Cs6Y2ScAs3Se3 (P-62m)

This crystal was derived from Cs2YAsSe (P-6m2; itself a randomly generated crystal) by replacing 33.3% of the Y by Sc in an ordered pattern.

Method
PBEsol: plane-wave DFT (VASP), gave the structure
PBE0: hybrid DFT (VASP), at the PBEsol geometry
PET-OMAD-S: machine-learned potential, relaxed for itself

Computing times, on virtual CPUs of a shared server
Method | k-points | One run
PBEsol (VASP) | 4×4×3 | 5.8 min on 2 CPUs
r2SCAN (VASP) | 4×4×3 | 6.6 min on 4 CPUs
PBE0 (VASP) | 2×2×1 | 6.2 min on 2 CPUs
PET-OMAD-S | n/a | under 1 s on 1 CPU
One run is the wall time to compute the 15-atom cell from scratch, at fixed geometry with those k-points, plus any analysis of its bands, orbitals and charges, which differs between methods.

Structure
The crystal is hexagonal (P-62m). Its primitive cell in extended XYZ format, in Å:
15
Lattice="0 0 8.0665 -6.9858 0 4.0332 0 -10.9918 0" pbc="T T T"
As -4.748 -5.496 5.325
As 0 -5.496 5.482
As -2.238 -5.496 1.292
Se -4.655 0 5.379
Se 0 0 5.375
Se -2.331 0 1.346
Sc 0 -5.496 0
Y -2.329 -5.496 4.033
Y -4.657 -5.496 8.066
Cs -4.673 -8.99 2.698
Cs 0 -8.99 2.671
Cs -2.313 -8.99 6.731
Cs -4.673 -2.002 2.698
Cs 0 -2.002 2.671
Cs -2.313 -2.002 6.731

Cs has 3 Se at 3.35 to 3.37 Å; Y has 3 As at 2.74 Å; Sc has 3 As at 2.58 Å.

Stability
At 0 K, PET-OMAD-S finds it unstable, with imaginary vibration at the zone centre (down to 31i cm⁻¹).

Properties
Property | Method and value
Band gap (eV) | PBEsol gives 0.00, PBE0 gives 0.95
Formation energy (eV/atom) | PBEsol gives −0.648, PET-OMAD-S gives −0.665
Volume per atom (Å³) | PBEsol gives 41.29, PET-OMAD-S gives 42.53

It has no band gap in PBEsol.